Relaxed structures: Fm-3m NiSi2(111) on Fd-3m C(111)

4 cells of NiSi2(111) on 9 of C(111), with [1-10] along [10-1]; the film is strained by −0.7% and −0.7% in the plane and +0.6% along its normal. The learned potential PET-MAD placed the film on the substrate, for up to three pairs of terminations. DFT then relaxed up to 6 Å on each side of the interface, with the rest of the substrate held and the rest of the film rigid, and the same atoms of each slab alone.

The strained slab of Fm-3m NiSi2(111) alone (16 Ni and 32 Si atoms), relaxed in r2SCAN+rVV10:
48
Lattice="7.5494 0 0 -3.7747 6.5379 0 0 0 24" pbc="T T F"
Si -0.619 1.808 6.645
Si 3.156 1.808 6.645
Si -2.506 5.077 6.645
Si 1.268 5.077 6.645
Ni 1.268 0.718 7.368
Ni 5.043 0.718 7.368
Ni -0.619 3.987 7.368
Ni 3.155 3.987 7.368
Si 1.269 2.897 8.075
Si 5.044 2.897 8.075
Si -0.619 6.166 8.075
Si 3.156 6.166 8.075
Si 1.264 0.72 9.645
Si 5.038 0.72 9.645
Si -0.624 3.989 9.645
Si 3.151 3.989 9.645
Ni 1.265 2.899 10.441
Ni 5.04 2.899 10.441
Ni -0.622 6.168 10.441
Ni 3.152 6.168 10.441
Si -0.62 1.807 11.223
Si 3.155 1.807 11.223
Si -2.507 5.076 11.223
Si 1.268 5.076 11.223
Si 1.266 2.897 12.773
Si 5.041 2.897 12.773
Si -0.621 6.166 12.773
Si 3.154 6.166 12.773
Ni -0.622 1.808 13.536
Ni 3.153 1.808 13.536
Ni -2.509 5.077 13.536
Ni 1.265 5.077 13.536
Si 1.266 0.718 14.344
Si 5.04 0.718 14.344
Si -0.622 3.987 14.344
Si 3.153 3.987 14.344
Si -0.622 1.811 15.901
Si 3.153 1.811 15.901
Si -2.509 5.08 15.901
Si 1.265 5.08 15.901
Ni 1.265 0.721 16.634
Ni 5.04 0.721 16.634
Ni -0.622 3.99 16.634
Ni 3.152 3.99 16.634
Si 1.266 2.9 17.404
Si 5.04 2.9 17.404
Si -0.622 6.169 17.404
Si 3.153 6.169 17.404
